Relaxed structures from a DFT study of interstitial Al at the Si core of the basal 90° Shockley partial in SiC (P63mc)

They can include metastable forms and reference structures, such as a clean host or a free molecule. Learned potentials proposed many of the starting structures, and made any amorphous part.

The defect in the perfect supercell (AlC448Si448, charge +1), relaxed in r2SCAN:
897
Lattice="18.6574 -20.1532 -1.5388 18.6574 20.1532 1.5388 0 0 12.3107" pbc="T T T"
Si 17.748 -17.599 0.019
C 17.765 -15.72 0.004
Si 15.983 -15.103 0.002
Si 21.326 -15.097 0.003
C 15.99 -13.22 0.001
C 21.323 -13.217 0
Si 14.211 -12.591 0
Si 19.545 -12.584 0.001
Si 24.881 -12.587 0.001
C 14.214 -10.698 0
C 19.546 -10.695 0
C 24.877 -10.696 0.001
Si 10.661 -10.079 0
Si 15.99 -10.072 0
Si 21.323 -10.07 0
Si 26.655 -10.074 0
C 10.663 -8.191 0
C 15.992 -8.186 0
C 21.323 -8.185 0
C 26.653 -8.187 0
Si 7.114 -7.572 0
Si 12.439 -7.558 0
Si 17.769 -7.554 0
Si 23.1 -7.554 0
Si 28.43 -7.558 0
C 7.121 -5.677 0
C 12.44 -5.664 0
C 17.769 -5.661 0
C 23.099 -5.661 0
C 28.429 -5.663 0
Si 5.348 -5.076 0
Si 10.665 -5.042 0
Si 15.993 -5.038 0
Si 21.323 -5.037 0
Si 26.652 -5.039 0
Si 31.981 -5.043 0
C 5.367 -3.178 0
C 10.666 -3.152 0
C 15.993 -3.151 0
C 21.323 -3.15 0
C 26.652 -3.151 0
C 31.979 -3.151 0
Si 3.585 -2.657 0
Si 8.892 -2.525 0
Si 14.218 -2.52 0
Si 19.546 -2.519 0
Si 24.875 -2.52 0
Si 30.201 -2.522 0
Al 1.778 -1.226 0
C 3.575 -0.594 0
C 8.887 -0.627 0
C 14.216 -0.626 0
C 19.546 -0.626 0
C 24.875 -0.626 0
C 30.202 -0.626 0
C 35.488 -0.633 0
Si 10.667 -0.002 0
Si 15.994 -0.003 0
Si 21.323 -0.003 0
Si 26.651 -0.002 0
Si 31.972 0 0
C 18.654 -18.246 1.543
C 15.101 -15.735 1.54
C 20.432 -15.719 1.543
Si 18.652 -15.095 1.545
C 13.326 -13.225 1.539
C 18.656 -13.215 1.54
C 23.99 -13.219 1.54
Si 16.877 -12.586 1.54
Si 22.214 -12.585 1.54
C 11.55 -10.702 1.539
C 16.88 -10.696 1.539
C 22.212 -10.695 1.539
Si 13.325 -10.075 1.539
Si 18.657 -10.07 1.539
Si 23.989 -10.071 1.539
C 7.999 -8.195 1.541
C 13.327 -8.188 1.539
C 18.657 -8.185 1.539
C 23.988 -8.186 1.539
C 29.318 -8.189 1.539
Si 9.775 -7.562 1.54
Si 15.104 -7.556 1.539
Si 20.434 -7.553 1.539
Si 25.765 -7.555 1.539
C 9.778 -5.666 1.54
C 15.105 -5.662 1.539
C 20.434 -5.661 1.539
C 25.764 -5.662 1.539
C 31.094 -5.665 1.539
Si 8.003 -5.046 1.54
Si 13.329 -5.04 1.539
Si 18.658 -5.037 1.539
Si 23.987 -5.038 1.539
Si 29.316 -5.041 1.539
C 8.005 -3.154 1.54
C 13.329 -3.151 1.539
C 18.658 -3.15 1.539
C 23.987 -3.15 1.539
C 29.315 -3.151 1.539
Si 6.234 -2.529 1.545
Si 11.554 -2.521 1.539
Si 16.882 -2.52 1.539
Si 22.21 -2.519 1.539
Si 27.538 -2.52 1.539
Si 32.859 -2.524 1.544
C 6.219 -0.625 1.539
C 11.552 -0.626 1.539
C 16.881 -0.626 1.539
C 22.211 -0.626 1.539
C 27.539 -0.626 1.539
C 32.858 -0.626 1.543
Si 8.007 0 1.539
Si 13.33 -0.002 1.539
Si 18.658 -0.003 1.539
Si 23.987 -0.003 1.539
Si 29.313 -0.002 1.54
C 7.999 1.89 1.539
C 13.328 1.886 1.539
C 18.658 1.885 1.539
C 23.988 1.885 1.539
C 29.317 1.887 1.539
C 34.644 1.892 1.541
Si 9.78 2.521 1.54
Si 15.106 2.516 1.539
Si 20.434 2.515 1.539
Si 25.763 2.516 1.539
Si 31.09 2.52 1.54
Si 4.47 2.555 1.544
C 4.448 4.434 1.539
C 9.775 4.414 1.539
C 15.104 4.41 1.539
C 20.434 4.409 1.539
C 25.765 4.41 1.539
C 31.095 4.414 1.539
Si 8.003 5.044 1.54
Si 13.328 5.035 1.539
Si 18.657 5.031 1.539
Si 23.988 5.032 1.539
Si 29.316 5.037 1.539
C 7.997 6.93 1.54
C 13.326 6.923 1.539
C 18.657 6.919 1.539
C 23.989 6.92 1.539
C 29.319 6.925 1.539
Si 16.88 7.549 1.539
Si 22.211 7.548 1.539
Si 11.551 7.556 1.539
Si 27.541 7.554 1.539
C 16.879 9.444 1.539
C 22.212 9.442 1.539
C 27.543 9.448 1.539
C 11.549 9.451 1.539
Si 13.326 10.072 1.539
Si 18.657 10.062 1.539
Si 23.991 10.061 1.539
C 23.994 11.947 1.539
C 13.325 11.961 1.539
C 18.655 11.951 1.539
Si 15.102 12.588 1.539
Si 20.434 12.577 1.539
C 15.102 14.486 1.539
C 20.433 14.474 1.539
Si 18.632 15.062 1.539
C 18.591 16.937 1.539
Si 16.85 17.598 1.539
Si 18.637 -20.13 1.568
Si 20.426 -17.598 1.562
C 0.879 -0.594 1.557
Si 34.619 0.003 1.553
C 2.675 1.945 1.553
Si 2.747 0.121 1.675
Si 17.759 -17.619 3.086
C 17.766 -15.729 3.08
Si 15.986 -15.107 3.08
Si 21.326 -15.099 3.082
C 15.991 -13.222 3.078
C 21.324 -13.217 3.079
Si 14.212 -12.592 3.078
Si 19.546 -12.584 3.079
Si 24.88 -12.588 3.079
C 14.215 -10.699 3.078
C 19.546 -10.694 3.078
C 24.877 -10.697 3.078
Si 10.661 -10.079 3.078
Si 15.991 -10.073 3.078
Si 21.323 -10.07 3.078
Si 26.655 -10.074 3.078
C 10.663 -8.191 3.078
C 15.992 -8.186 3.078
C 21.323 -8.185 3.078
C 26.653 -8.187 3.078
Si 7.11 -7.564 3.078
Si 12.439 -7.558 3.078
Si 17.769 -7.554 3.078
Si 23.1 -7.554 3.078
Si 28.43 -7.558 3.078
C 7.112 -5.667 3.079
C 12.441 -5.664 3.078
C 17.77 -5.661 3.078
C 23.099 -5.661 3.078
C 28.429 -5.664 3.078
Si 5.334 -5.049 3.077
Si 10.665 -5.042 3.079
Si 15.993 -5.038 3.078
Si 21.323 -5.037 3.078
Si 26.652 -5.039 3.078
Si 31.979 -5.044 3.079
C 5.347 -3.152 3.083
C 10.666 -3.152 3.079
C 15.994 -3.151 3.078
C 21.323 -3.15 3.078
C 26.651 -3.151 3.078
C 31.976 -3.153 3.081
Si 3.569 -2.555 3.097
Si 8.892 -2.523 3.079
Si 14.218 -2.52 3.078
Si 19.546 -2.519 3.078
Si 24.874 -2.52 3.078
Si 30.199 -2.522 3.08
C 3.58 -0.633 3.116
C 8.887 -0.626 3.078
C 14.217 -0.626 3.078
C 19.546 -0.626 3.078
C 24.875 -0.626 3.078
C 30.201 -0.626 3.08
C 35.538 -0.626 3.075
Si 5.361 0.003 3.092
Si 10.668 -0.002 3.078
Si 15.994 -0.003 3.078
Si 21.322 -0.003 3.078
Si 26.65 -0.002 3.078
Si 31.972 -0.001 3.082
C 5.336 1.893 3.08
C 10.664 1.887 3.078
C 15.993 1.885 3.078
C 21.323 1.885 3.078
C 26.652 1.886 3.078
C 31.98 1.888 3.079
Si 7.119 2.526 3.08
Si 12.442 2.518 3.078
Si 17.77 2.515 3.078
Si 23.099 2.515 3.078
Si 28.427 2.518 3.078
Si 33.75 2.525 3.082
C 7.11 4.418 3.078
C 12.439 4.412 3.078
C 17.769 4.409 3.078
C 23.1 4.409 3.078
C 28.43 4.412 3.078
Si 10.665 5.038 3.078
Si 15.993 5.033 3.078
Si 21.323 5.031 3.078
Si 26.652 5.034 3.078
Si 31.979 5.041 3.079
Si 5.338 5.052 3.082
C 10.662 6.926 3.078
C 15.991 6.92 3.078
C 21.323 6.919 3.078
C 26.654 6.922 3.078
Si 19.546 7.548 3.078
Si 8.887 7.561 3.079
Si 14.215 7.553 3.078
Si 24.877 7.55 3.079
Si 30.205 7.557 3.078
C 14.213 9.447 3.078
C 19.546 9.441 3.078
C 24.879 9.444 3.079
C 8.884 9.454 3.078
Si 10.662 10.076 3.078
Si 15.99 10.066 3.078
Si 21.323 10.062 3.078
Si 26.654 10.069 3.079
C 15.988 11.954 3.079
C 21.324 11.951 3.079
Si 12.437 12.593 3.078
Si 17.765 12.573 3.083
Si 23.106 12.574 3.077
C 17.762 14.464 3.09
C 23.114 14.465 3.076
Si 15.989 15.104 3.079
Si 21.335 15.063 3.097
C 21.354 16.938 3.13
C 15.977 17 3.087
Si 19.53 17.497 3.101
C 18.656 -18.261 4.617
Si 20.432 -17.622 4.617
C 15.101 -15.737 4.617
C 20.433 -15.731 4.617
Si 18.655 -15.102 4.617
C 13.326 -13.226 4.617
C 18.658 -13.219 4.617
C 23.989 -13.222 4.617
Si 16.878 -12.588 4.617
Si 22.214 -12.585 4.617
C 11.55 -10.702 4.617
C 16.88 -10.697 4.617
C 22.212 -10.695 4.617
Si 13.326 -10.076 4.617
Si 18.657 -10.07 4.617
Si 23.99 -10.071 4.617
C 7.998 -8.192 4.617
C 13.328 -8.188 4.617
C 18.657 -8.185 4.617
C 23.988 -8.185 4.617
C 29.317 -8.19 4.617
Si 9.775 -7.561 4.617
Si 15.104 -7.556 4.617
Si 20.434 -7.553 4.617
Si 25.765 -7.555 4.617
C 9.776 -5.665 4.617
C 15.105 -5.662 4.617
C 20.434 -5.661 4.617
C 25.764 -5.662 4.617
C 31.092 -5.666 4.617
Si 8.001 -5.044 4.617
Si 13.329 -5.04 4.617
Si 18.658 -5.037 4.617
Si 23.987 -5.038 4.617
Si 29.315 -5.041 4.617
C 8.005 -3.153 4.619
C 13.33 -3.151 4.617
C 18.658 -3.15 4.617
C 23.987 -3.15 4.617
C 29.314 -3.152 4.618
Si 6.233 -2.525 4.62
Si 11.556 -2.521 4.617
Si 16.882 -2.52 4.617
Si 22.21 -2.519 4.617
Si 27.537 -2.521 4.617
Si 32.864 -2.524 4.618
C 0.891 -0.625 4.614
C 6.232 -0.625 4.623
C 11.553 -0.626 4.616
C 16.881 -0.626 4.617
C 22.21 -0.626 4.617
C 27.539 -0.626 4.617
C 32.87 -0.626 4.617
Si 2.667 0.004 4.638
Si 8.01 0 4.62
Si 13.331 -0.002 4.616
Si 18.658 -0.003 4.617
Si 23.986 -0.003 4.617
Si 29.313 -0.002 4.618
Si 34.642 0 4.621
C 2.666 1.894 4.619
C 8.001 1.889 4.618
C 13.328 1.886 4.617
C 18.658 1.885 4.617
C 23.988 1.885 4.617
C 29.316 1.887 4.617
C 34.647 1.89 4.617
Si 4.448 2.529 4.62
Si 9.78 2.521 4.617
Si 15.106 2.516 4.617
Si 20.434 2.515 4.617
Si 25.763 2.517 4.617
Si 31.089 2.52 4.618
C 4.443 4.42 4.616
C 9.775 4.414 4.617
C 15.104 4.41 4.617
C 20.434 4.409 4.617
C 25.765 4.41 4.617
C 31.094 4.414 4.617
Si 8.001 5.042 4.618
Si 13.329 5.035 4.617
Si 18.657 5.031 4.617
Si 23.987 5.032 4.617
Si 29.316 5.037 4.617
C 7.997 6.929 4.617
C 13.326 6.923 4.617
C 18.657 6.919 4.617
C 23.988 6.92 4.617
C 29.319 6.925 4.617
Si 16.88 7.549 4.617
Si 22.211 7.549 4.617
Si 11.551 7.556 4.617
Si 27.541 7.554 4.617
C 16.878 9.443 4.617
C 22.212 9.443 4.617
C 27.543 9.448 4.618
C 11.549 9.45 4.617
Si 13.326 10.072 4.617
Si 18.656 10.059 4.618
Si 23.99 10.066 4.618
C 18.655 11.945 4.62
C 13.324 11.961 4.617
C 23.991 11.955 4.619
Si 15.101 12.588 4.617
Si 20.431 12.572 4.621
C 15.099 14.485 4.618
C 20.425 14.464 4.626
Si 18.648 15.076 4.628
C 18.638 16.974 4.643
Si 16.867 17.623 4.621
Si 17.759 -17.619 6.148
C 17.766 -15.729 6.153
Si 15.986 -15.107 6.154
Si 21.326 -15.099 6.151
C 15.991 -13.222 6.155
C 21.324 -13.217 6.154
Si 14.212 -12.592 6.155
Si 19.546 -12.584 6.154
Si 24.88 -12.589 6.154
C 14.215 -10.699 6.155
C 19.546 -10.694 6.155
C 24.877 -10.697 6.155
Si 10.661 -10.079 6.155
Si 15.991 -10.073 6.155
Si 21.323 -10.07 6.155
Si 26.654 -10.074 6.155
C 10.663 -8.19 6.155
C 15.992 -8.186 6.155
C 21.323 -8.185 6.155
C 26.653 -8.188 6.155
Si 7.109 -7.563 6.155
Si 12.439 -7.558 6.155
Si 17.769 -7.554 6.155
Si 23.1 -7.554 6.155
Si 28.429 -7.558 6.155
C 7.109 -5.666 6.155
C 12.441 -5.664 6.155
C 17.77 -5.661 6.155
C 23.099 -5.661 6.155
C 28.428 -5.664 6.155
Si 5.332 -5.046 6.155
Si 10.666 -5.042 6.155
Si 15.993 -5.038 6.155
Si 21.323 -5.037 6.155
Si 26.651 -5.039 6.155
Si 31.978 -5.043 6.156
C 5.334 -3.151 6.155
C 10.668 -3.152 6.156
C 15.994 -3.151 6.155
C 21.323 -3.15 6.155
C 26.65 -3.151 6.155
C 31.977 -3.153 6.156
Si 3.555 -2.527 6.155
Si 8.895 -2.523 6.155
Si 14.218 -2.52 6.155
Si 19.546 -2.519 6.155
Si 24.874 -2.52 6.155
Si 30.201 -2.522 6.156
C 3.561 -0.626 6.155
C 8.894 -0.626 6.155
C 14.217 -0.626 6.155
C 19.546 -0.626 6.155
C 24.875 -0.626 6.155
C 30.205 -0.626 6.156
C 35.537 -0.627 6.156
Si 5.341 0.002 6.155
Si 10.67 -0.002 6.155
Si 15.994 -0.003 6.155
Si 21.322 -0.003 6.155
Si 26.65 -0.002 6.155
Si 31.978 -0.001 6.156
Si 37.308 0.002 6.155
C 5.333 1.89 6.155
C 10.665 1.887 6.155
C 15.993 1.885 6.155
C 21.323 1.885 6.155
C 26.652 1.886 6.155
C 31.981 1.888 6.156
Si 7.115 2.523 6.155
Si 12.443 2.518 6.155
Si 17.77 2.515 6.155
Si 23.099 2.515 6.155
Si 28.426 2.518 6.156
Si 33.753 2.523 6.156
C 7.109 4.416 6.155
C 12.439 4.412 6.155
C 17.769 4.409 6.155
C 23.1 4.409 6.155
C 28.429 4.412 6.156
Si 5.336 5.046 6.155
Si 10.665 5.038 6.155
Si 15.993 5.033 6.156
Si 21.323 5.031 6.155
Si 26.652 5.035 6.156
Si 31.979 5.04 6.156
C 10.662 6.926 6.155
C 15.991 6.921 6.156
C 21.323 6.919 6.156
C 26.654 6.923 6.156
Si 19.546 7.547 6.156
Si 8.887 7.56 6.155
Si 14.215 7.553 6.156
Si 24.876 7.551 6.156
Si 30.205 7.557 6.156
C 14.213 9.447 6.156
C 19.547 9.441 6.156
C 24.878 9.446 6.156
C 8.884 9.453 6.155
Si 10.662 10.075 6.155
Si 15.99 10.067 6.156
Si 21.324 10.064 6.157
Si 26.654 10.071 6.156
C 15.988 11.956 6.156
C 21.324 11.953 6.157
Si 12.436 12.592 6.156
Si 17.765 12.578 6.159
Si 23.1 12.586 6.155
C 17.761 14.473 6.163
C 23.1 14.485 6.155
Si 15.986 15.105 6.158
Si 21.322 15.102 6.154
C 15.984 16.998 6.158
C 21.32 17 6.165
Si 19.545 17.622 6.163
Si 18.638 -20.13 7.666
C 18.654 -18.246 7.691
Si 20.426 -17.598 7.671
C 15.101 -15.735 7.693
C 20.432 -15.719 7.69
Si 18.652 -15.095 7.689
C 13.326 -13.225 7.694
C 18.656 -13.215 7.693
C 23.99 -13.219 7.693
Si 16.877 -12.586 7.694
Si 22.214 -12.585 7.693
C 11.55 -10.702 7.694
C 16.88 -10.696 7.694
C 22.212 -10.695 7.694
Si 13.326 -10.075 7.694
Si 18.657 -10.07 7.694
Si 23.989 -10.072 7.694
C 7.998 -8.192 7.694
C 13.328 -8.188 7.694
C 18.657 -8.185 7.694
C 23.988 -8.186 7.694
C 29.317 -8.19 7.694
Si 9.775 -7.561 7.694
Si 15.104 -7.556 7.694
Si 20.434 -7.553 7.694
Si 25.765 -7.556 7.694
C 9.776 -5.665 7.694
C 15.105 -5.662 7.694
C 20.434 -5.661 7.694
C 25.764 -5.662 7.694
C 31.092 -5.666 7.694
Si 8.001 -5.044 7.694
Si 13.329 -5.04 7.694
Si 18.658 -5.037 7.694
Si 23.987 -5.038 7.694
Si 29.315 -5.041 7.694
C 8.005 -3.153 7.692
C 13.33 -3.151 7.694
C 18.658 -3.15 7.694
C 23.987 -3.15 7.694
C 29.314 -3.152 7.694
Si 6.233 -2.525 7.691
Si 11.556 -2.521 7.694
Si 16.882 -2.52 7.694
Si 22.21 -2.519 7.694
Si 27.537 -2.521 7.694
Si 32.865 -2.524 7.693
C 0.891 -0.625 7.697
C 6.232 -0.625 7.688
C 11.553 -0.626 7.695
C 16.881 -0.626 7.694
C 22.21 -0.626 7.694
C 27.539 -0.626 7.694
C 32.87 -0.626 7.695
Si 2.667 0.004 7.673
Si 8.01 0 7.691
Si 13.331 -0.002 7.695
Si 18.658 -0.003 7.694
Si 23.986 -0.003 7.694
Si 29.313 -0.002 7.693
Si 34.642 0 7.691
C 2.666 1.894 7.692
C 8.001 1.889 7.693
C 13.328 1.886 7.694
C 18.658 1.885 7.694
C 23.988 1.885 7.694
C 29.316 1.887 7.694
C 34.647 1.89 7.694
Si 4.448 2.529 7.691
Si 9.78 2.52 7.694
Si 15.106 2.516 7.694
Si 20.434 2.515 7.694
Si 25.763 2.517 7.694
Si 31.089 2.52 7.693
C 4.443 4.42 7.694
C 9.775 4.414 7.694
C 15.104 4.41 7.694
C 20.434 4.409 7.694
C 25.765 4.41 7.694
C 31.094 4.414 7.694
Si 8.001 5.042 7.693
Si 13.329 5.035 7.694
Si 18.657 5.031 7.694
Si 23.987 5.032 7.694
Si 29.315 5.037 7.694
C 7.997 6.929 7.694
C 13.326 6.923 7.694
C 18.657 6.919 7.694
C 23.989 6.92 7.694
C 29.318 6.925 7.694
Si 16.88 7.55 7.694
Si 22.212 7.549 7.694
Si 11.551 7.556 7.694
Si 27.541 7.555 7.694
C 16.88 9.445 7.694
C 22.213 9.443 7.694
C 27.543 9.449 7.694
C 11.549 9.45 7.694
Si 13.326 10.072 7.694
Si 18.658 10.063 7.694
Si 23.989 10.068 7.694
C 13.324 11.96 7.694
C 18.658 11.952 7.694
C 23.989 11.959 7.694
Si 15.1 12.588 7.694
Si 20.434 12.584 7.694
C 15.097 14.485 7.694
C 20.433 14.483 7.694
Si 18.653 15.101 7.694
C 18.653 16.997 7.694
Si 16.874 17.624 7.694
Si 17.748 -17.599 9.214
C 17.765 -15.72 9.229
Si 15.983 -15.103 9.232
Si 21.326 -15.097 9.23
C 15.99 -13.22 9.233
C 21.323 -13.217 9.233
Si 14.211 -12.591 9.233
Si 19.545 -12.584 9.232
Si 24.88 -12.587 9.232
C 14.214 -10.699 9.233
C 19.546 -10.695 9.233
C 24.877 -10.696 9.233
Si 10.661 -10.079 9.233
Si 15.99 -10.072 9.233
Si 21.323 -10.07 9.233
Si 26.655 -10.074 9.233
C 10.663 -8.191 9.233
C 15.992 -8.186 9.233
C 21.323 -8.185 9.233
C 26.653 -8.187 9.233
Si 7.11 -7.564 9.232
Si 12.439 -7.558 9.233
Si 17.769 -7.554 9.233
Si 23.1 -7.554 9.233
Si 28.43 -7.558 9.233
C 7.112 -5.667 9.232
C 12.441 -5.664 9.233
C 17.77 -5.661 9.233
C 23.099 -5.661 9.233
C 28.429 -5.664 9.233
Si 5.334 -5.049 9.234
Si 10.665 -5.042 9.232
Si 15.993 -5.038 9.233
Si 21.323 -5.037 9.233
Si 26.652 -5.039 9.233
Si 31.979 -5.044 9.232
C 5.347 -3.152 9.228
C 10.666 -3.152 9.232
C 15.994 -3.151 9.233
C 21.323 -3.15 9.233
C 26.651 -3.151 9.233
C 31.976 -3.153 9.23
Si 3.569 -2.556 9.214
Si 8.892 -2.523 9.232
Si 14.218 -2.52 9.233
Si 19.546 -2.52 9.233
Si 24.874 -2.52 9.233
Si 30.199 -2.522 9.231
C 3.58 -0.633 9.195
C 8.887 -0.626 9.233
C 14.217 -0.626 9.233
C 19.546 -0.626 9.233
C 24.875 -0.626 9.233
C 30.201 -0.626 9.231
C 35.538 -0.626 9.236
Si 5.361 0.003 9.219
Si 10.668 -0.002 9.233
Si 15.994 -0.003 9.233
Si 21.322 -0.003 9.233
Si 26.65 -0.002 9.233
Si 31.972 -0.001 9.229
C 5.336 1.893 9.231
C 10.664 1.887 9.233
C 15.993 1.885 9.233
C 21.323 1.885 9.233
C 26.652 1.886 9.233
C 31.98 1.888 9.232
Si 7.119 2.526 9.23
Si 12.442 2.518 9.233
Si 17.77 2.515 9.233
Si 23.099 2.515 9.233
Si 28.427 2.518 9.233
Si 33.75 2.525 9.229
C 7.11 4.418 9.233
C 12.439 4.412 9.233
C 17.769 4.409 9.233
C 23.1 4.409 9.233
C 28.43 4.412 9.233
Si 10.665 5.038 9.233
Si 15.993 5.033 9.233
Si 21.323 5.031 9.233
Si 26.652 5.035 9.233
Si 31.979 5.041 9.233
Si 5.338 5.051 9.229
C 10.662 6.926 9.233
C 15.991 6.921 9.233
C 21.323 6.919 9.233
C 26.654 6.923 9.233
Si 19.546 7.547 9.233
Si 8.887 7.56 9.232
Si 14.215 7.553 9.233
Si 24.877 7.551 9.233
Si 30.205 7.558 9.233
C 14.213 9.447 9.233
C 19.547 9.441 9.232
C 24.878 9.446 9.232
C 8.884 9.453 9.233
Si 10.662 10.075 9.233
Si 15.99 10.067 9.233
Si 21.324 10.064 9.232
Si 26.654 10.071 9.233
C 15.988 11.956 9.232
C 21.324 11.953 9.231
Si 12.436 12.592 9.233
Si 17.765 12.578 9.23
Si 23.1 12.586 9.233
C 17.761 14.473 9.226
C 23.1 14.485 9.234
Si 15.986 15.105 9.231
Si 21.322 15.102 9.234
C 15.984 16.998 9.23
C 21.32 17 9.224
Si 19.545 17.622 9.225
Si 2.747 0.121 10.636
C 18.639 16.974 10.745
C 18.639 -18.209 10.772
Si 20.434 -17.606 10.772
C 15.102 -15.735 10.772
C 20.434 -15.726 10.772
Si 18.652 -15.098 10.772
C 13.326 -13.225 10.772
C 18.657 -13.218 10.772
C 23.991 -13.216 10.772
Si 16.877 -12.587 10.772
Si 22.214 -12.584 10.772
C 11.55 -10.702 10.772
C 16.88 -10.696 10.772
C 22.212 -10.695 10.772
Si 13.325 -10.075 10.772
Si 18.657 -10.07 10.772
Si 23.99 -10.071 10.772
C 7.999 -8.195 10.77
C 13.327 -8.188 10.772
C 18.657 -8.185 10.772
C 23.988 -8.186 10.772
C 29.318 -8.189 10.772
Si 9.775 -7.562 10.771
Si 15.104 -7.555 10.772
Si 20.434 -7.553 10.772
Si 25.765 -7.556 10.772
C 9.778 -5.666 10.771
C 15.105 -5.662 10.772
C 20.434 -5.661 10.772
C 25.764 -5.662 10.772
C 31.094 -5.665 10.772
Si 8.003 -5.046 10.771
Si 13.329 -5.04 10.772
Si 18.658 -5.037 10.772
Si 23.987 -5.038 10.772
Si 29.316 -5.041 10.772
C 8.005 -3.154 10.77
C 13.329 -3.151 10.772
C 18.658 -3.15 10.772
C 23.987 -3.15 10.772
C 29.315 -3.151 10.772
Si 6.234 -2.529 10.766
Si 11.554 -2.521 10.772
Si 16.882 -2.52 10.772
Si 22.21 -2.519 10.772
Si 27.538 -2.52 10.772
Si 32.859 -2.524 10.767
C 0.879 -0.594 10.754
C 6.219 -0.625 10.772
C 11.552 -0.626 10.772
C 16.881 -0.626 10.772
C 22.211 -0.626 10.772
C 27.539 -0.626 10.772
C 32.858 -0.626 10.768
Si 8.007 0 10.772
Si 13.33 -0.002 10.772
Si 18.658 -0.003 10.772
Si 23.987 -0.003 10.772
Si 29.313 -0.002 10.771
Si 34.619 0.003 10.758
C 2.675 1.945 10.758
C 7.999 1.89 10.772
C 13.328 1.886 10.772
C 18.658 1.885 10.772
C 23.988 1.885 10.772
C 29.317 1.887 10.772
C 34.644 1.892 10.77
Si 9.78 2.521 10.771
Si 15.106 2.516 10.772
Si 20.434 2.515 10.772
Si 25.763 2.516 10.772
Si 31.09 2.52 10.771
Si 4.47 2.555 10.766
C 4.448 4.434 10.771
C 9.775 4.414 10.772
C 15.104 4.41 10.772
C 20.434 4.409 10.772
C 25.765 4.41 10.772
C 31.095 4.414 10.772
Si 8.003 5.044 10.771
Si 13.328 5.035 10.772
Si 18.657 5.031 10.772
Si 23.987 5.032 10.772
Si 29.316 5.037 10.772
C 7.997 6.93 10.771
C 13.326 6.923 10.772
C 18.657 6.919 10.772
C 23.989 6.92 10.771
C 29.319 6.925 10.772
Si 16.88 7.549 10.772
Si 22.211 7.549 10.771
Si 11.551 7.556 10.772
Si 27.541 7.554 10.772
C 16.878 9.443 10.772
C 22.212 9.443 10.771
C 27.543 9.448 10.771
C 11.549 9.45 10.772
Si 13.326 10.072 10.772
Si 18.656 10.059 10.77
Si 23.99 10.066 10.771
C 18.655 11.945 10.768
C 13.324 11.961 10.772
C 23.991 11.955 10.77
Si 15.101 12.588 10.771
Si 20.431 12.572 10.768
C 15.099 14.485 10.771
C 20.425 14.464 10.762
Si 18.648 15.076 10.76
Si 16.867 17.623 10.767
Si 5.369 0.023 12.311
Si 37.154 0.12 12.311
C 5.337 1.906 12.311
C 10.663 1.887 12.311
C 15.993 1.885 12.311
C 21.323 1.885 12.311
C 26.653 1.886 12.311
C 31.981 1.888 12.311
Si 7.124 2.532 12.311
Si 12.442 2.518 12.311
Si 17.77 2.515 12.311
Si 23.099 2.515 12.311
Si 28.427 2.518 12.311
Si 33.751 2.526 12.311
C 7.112 4.422 12.311
C 12.439 4.412 12.311
C 17.769 4.409 12.311
C 23.1 4.409 12.311
C 28.43 4.412 12.311
Si 10.665 5.038 12.311
Si 15.993 5.032 12.311
Si 21.323 5.031 12.311
Si 26.652 5.034 12.311
Si 31.979 5.041 12.311
Si 5.341 5.057 12.311
C 10.662 6.926 12.311
C 15.991 6.92 12.311
C 21.323 6.919 12.31
C 26.654 6.922 12.311
Si 19.546 7.548 12.311
Si 8.887 7.561 12.311
Si 14.215 7.553 12.311
Si 24.877 7.55 12.31
Si 30.205 7.558 12.311
C 14.213 9.447 12.311
C 19.546 9.441 12.31
C 24.879 9.444 12.309
C 8.884 9.454 12.311
Si 10.662 10.076 12.311
Si 15.99 10.066 12.31
Si 21.323 10.062 12.31
Si 26.654 10.069 12.31
C 15.988 11.954 12.31
C 21.324 11.951 12.309
Si 12.437 12.593 12.311
Si 17.765 12.573 12.306
Si 23.106 12.574 12.311
C 17.762 14.464 12.299
C 23.114 14.465 12.313
Si 15.989 15.104 12.309
Si 21.335 15.063 12.291
C 21.354 16.937 12.258
C 15.977 17 12.302
Si 19.531 17.497 12.288
